Relaxed structures from a DFT study of the reaction H* + H* → H2(g) (recombinative desorption) at neighbouring atoms of two dimers in one row (Si-H and Si-H) on otherwise clean Si(001)-2×1, with one Ga atom as the first atom's partner in its dimer

They can include metastable forms and reference structures, such as a clean host or a free molecule. Learned potentials proposed many of the starting structures, and made any amorphous part.

A slab (GaH34Si111, net moment 1 μB), relaxed in r2SCAN+rVV10 with the first 64 atoms held:
146
Lattice="15.3748 0 0 0 15.3748 0 0 0 22.5" pbc="T T F"
H 1.922 0.789 6
H 5.766 0.789 6
H 9.609 0.789 6
H 13.453 0.789 6
H 1.922 3.055 6
H 5.766 3.055 6
H 9.609 3.055 6
H 13.453 3.055 6
H 1.922 4.633 6
H 5.766 4.633 6
H 9.609 4.633 6
H 13.453 4.633 6
H 1.922 6.899 6
H 5.766 6.899 6
H 9.609 6.899 6
H 13.453 6.899 6
H 1.922 8.476 6
H 5.766 8.476 6
H 9.609 8.476 6
H 13.453 8.476 6
H 1.922 10.742 6
H 5.766 10.742 6
H 9.609 10.742 6
H 13.453 10.742 6
H 1.922 12.32 6
H 5.766 12.32 6
H 9.609 12.32 6
H 13.453 12.32 6
H 1.922 14.586 6
H 5.766 14.586 6
H 9.609 14.586 6
H 13.453 14.586 6
Si 1.922 1.922 6.968
Si 5.766 1.922 6.968
Si 9.609 1.922 6.968
Si 13.453 1.922 6.968
Si 1.922 5.766 6.968
Si 5.766 5.766 6.968
Si 9.609 5.766 6.968
Si 13.453 5.766 6.968
Si 1.922 9.609 6.968
Si 5.766 9.609 6.968
Si 9.609 9.609 6.968
Si 13.453 9.609 6.968
Si 1.922 13.453 6.968
Si 5.766 13.453 6.968
Si 9.609 13.453 6.968
Si 13.453 13.453 6.968
Si 0 1.922 8.327
Si 3.844 1.922 8.327
Si 7.687 1.922 8.327
Si 11.531 1.922 8.327
Si 0 5.766 8.327
Si 3.844 5.766 8.327
Si 7.687 5.766 8.327
Si 11.531 5.766 8.327
Si 0 9.609 8.327
Si 3.844 9.609 8.327
Si 7.687 9.609 8.327
Si 11.531 9.609 8.327
Si 0 13.453 8.327
Si 3.844 13.453 8.327
Si 7.687 13.453 8.327
Si 11.531 13.453 8.327
Si 3.902 0.003 9.677
Si 7.671 0.002 9.685
Si 11.587 -0.001 9.688
Si 15.354 0 9.686
Si 3.862 3.841 9.682
Si 7.632 3.846 9.689
Si 11.54 3.844 9.691
Si 15.319 3.838 9.671
Si 3.902 7.686 9.676
Si 7.667 7.687 9.688
Si 11.577 7.689 9.691
Si 15.351 7.687 9.686
Si 3.863 11.533 9.68
Si 7.644 11.528 9.691
Si 11.553 11.529 9.685
Si 15.321 11.536 9.673
Si 1.95 0 10.939
Si 1.893 3.84 10.936
Si 1.949 7.686 10.936
Si 1.896 11.533 10.936
Si 9.579 3.86 10.972
Si 9.625 7.693 10.968
Si 9.6 11.51 10.967
Si 9.633 15.373 10.957
Si 5.786 0.011 11.129
Si 5.737 3.842 11.137
Si 13.437 3.825 11.117
Si 5.782 7.682 11.133
Si 13.47 7.687 11.14
Si 5.742 11.536 11.128
Si 13.442 11.545 11.123
Si 13.477 15.373 11.145
Si 1.92 1.921 12.265
Si 9.604 1.923 12.292
Si 1.923 5.762 12.261
Si 9.575 5.784 12.308
Si 1.924 9.61 12.259
Si 9.611 9.6 12.318
Si 9.641 13.441 12.272
Si 1.921 13.453 12.266
Si 5.763 1.923 12.55
Si 13.483 5.737 12.511
Si 5.761 5.757 12.542
Si 5.749 9.615 12.525
Si 13.479 9.63 12.52
Si 5.748 13.466 12.524
Si 13.453 1.921 12.551
Si 13.451 13.454 12.554
Si 7.783 13.431 13.75
Si 3.734 1.817 13.801
Si 11.435 1.791 13.826
Si 0.107 2.027 13.803
Si 7.778 2.041 13.829
Si 0.111 5.647 13.795
Si 7.767 5.711 13.814
Si 11.484 5.707 13.774
Si 3.737 5.871 13.792
Si 3.736 9.504 13.79
Si 7.757 9.608 13.785
Si 0.113 9.724 13.792
Si 11.488 9.677 13.791
Si 0.107 13.345 13.801
Si 11.422 13.538 13.803
Si 3.736 13.567 13.8
Si 8.716 0.04 14.544
Si 2.849 3.846 14.534
Si 10.478 3.773 14.52
Si 0.982 7.686 14.521
Si 2.857 11.534 14.529
Si 0.99 15.373 14.538
Ga 10.603 7.69 14.739
Si 10.804 11.584 14.917
Si 8.198 7.671 15.039
Si 8.416 11.531 14.992
Si 3.205 7.688 15.244
Si 3.215 0.004 15.262
Si 0.626 3.84 15.265
Si 8.269 3.871 15.26
Si 0.635 11.532 15.259
Si 10.931 15.354 15.253
H 7.665 7.691 16.43
H 7.881 11.569 16.382

A slab (GaH32Si111, net moment 1 μB), relaxed in r2SCAN+rVV10 with the first 64 atoms held:
144
Lattice="15.3748 0 0 0 15.3748 0 0 0 22.5" pbc="T T F"
H 1.922 0.789 6
H 5.766 0.789 6
H 9.609 0.789 6
H 13.453 0.789 6
H 1.922 3.055 6
H 5.766 3.055 6
H 9.609 3.055 6
H 13.453 3.055 6
H 1.922 4.633 6
H 5.766 4.633 6
H 9.609 4.633 6
H 13.453 4.633 6
H 1.922 6.899 6
H 5.766 6.899 6
H 9.609 6.899 6
H 13.453 6.899 6
H 1.922 8.476 6
H 5.766 8.476 6
H 9.609 8.476 6
H 13.453 8.476 6
H 1.922 10.742 6
H 5.766 10.742 6
H 9.609 10.742 6
H 13.453 10.742 6
H 1.922 12.32 6
H 5.766 12.32 6
H 9.609 12.32 6
H 13.453 12.32 6
H 1.922 14.586 6
H 5.766 14.586 6
H 9.609 14.586 6
H 13.453 14.586 6
Si 1.922 1.922 6.968
Si 5.766 1.922 6.968
Si 9.609 1.922 6.968
Si 13.453 1.922 6.968
Si 1.922 5.766 6.968
Si 5.766 5.766 6.968
Si 9.609 5.766 6.968
Si 13.453 5.766 6.968
Si 1.922 9.609 6.968
Si 5.766 9.609 6.968
Si 9.609 9.609 6.968
Si 13.453 9.609 6.968
Si 1.922 13.453 6.968
Si 5.766 13.453 6.968
Si 9.609 13.453 6.968
Si 13.453 13.453 6.968
Si 0 1.922 8.327
Si 3.844 1.922 8.327
Si 7.687 1.922 8.327
Si 11.531 1.922 8.327
Si 0 5.766 8.327
Si 3.844 5.766 8.327
Si 7.687 5.766 8.327
Si 11.531 5.766 8.327
Si 0 9.609 8.327
Si 3.844 9.609 8.327
Si 7.687 9.609 8.327
Si 11.531 9.609 8.327
Si 0 13.453 8.327
Si 3.844 13.453 8.327
Si 7.687 13.453 8.327
Si 11.531 13.453 8.327
Si 3.901 0.002 9.676
Si 7.668 0.004 9.679
Si 11.594 0.001 9.681
Si 15.356 0.001 9.685
Si 3.862 3.841 9.682
Si 7.634 3.846 9.689
Si 11.543 3.844 9.689
Si 15.321 3.838 9.671
Si 3.901 7.686 9.676
Si 7.668 7.687 9.687
Si 11.574 7.689 9.693
Si 15.35 7.687 9.686
Si 3.864 11.533 9.682
Si 7.649 11.528 9.696
Si 11.548 11.528 9.691
Si 15.319 11.536 9.675
Si 1.951 0.001 10.939
Si 9.635 0.006 10.932
Si 1.894 3.841 10.936
Si 1.948 7.687 10.936
Si 1.895 11.534 10.937
Si 9.582 3.859 10.97
Si 9.621 7.694 10.971
Si 9.598 11.514 10.988
Si 5.786 0.01 11.126
Si 5.737 3.839 11.135
Si 13.44 3.823 11.116
Si 5.781 7.68 11.132
Si 13.469 7.687 11.142
Si 5.744 11.535 11.132
Si 13.439 11.546 11.128
Si 13.48 15.373 11.143
Si 1.922 1.922 12.266
Si 9.613 1.918 12.281
Si 1.923 5.764 12.261
Si 9.583 5.784 12.309
Si 1.925 9.611 12.259
Si 9.623 9.593 12.342
Si 1.921 13.455 12.266
Si 9.645 13.467 12.264
Si 5.762 1.919 12.547
Si 13.487 5.734 12.511
Si 5.756 5.754 12.54
Si 5.74 9.611 12.527
Si 13.485 9.628 12.526
Si 5.742 13.467 12.526
Si 13.454 1.92 12.55
Si 13.45 13.458 12.558
Si 7.778 13.456 13.749
Si 3.736 1.814 13.803
Si 11.436 1.782 13.824
Si 0.108 2.026 13.802
Si 7.783 2.031 13.813
Si 0.114 5.645 13.796
Si 7.76 5.694 13.81
Si 11.491 5.695 13.775
Si 3.735 5.869 13.792
Si 3.731 9.5 13.795
Si 7.736 9.575 13.801
Si 0.119 9.722 13.795
Si 11.505 9.655 13.814
Si 0.107 13.345 13.802
Si 3.733 13.566 13.804
Si 11.419 13.578 13.803
Si 2.85 3.843 14.534
Si 10.481 3.764 14.512
Si 0.986 7.683 14.523
Si 2.858 11.532 14.535
Si 0.995 15.373 14.536
Si 8.73 0.046 14.553
Ga 10.604 7.671 14.738
Si 10.771 11.595 14.831
Si 8.464 11.53 14.866
Si 8.218 7.645 15.019
Si 8.27 3.854 15.247
Si 3.208 7.683 15.249
Si 3.218 0.003 15.266
Si 0.627 3.838 15.266
Si 0.635 11.532 15.26
Si 10.948 15.367 15.292
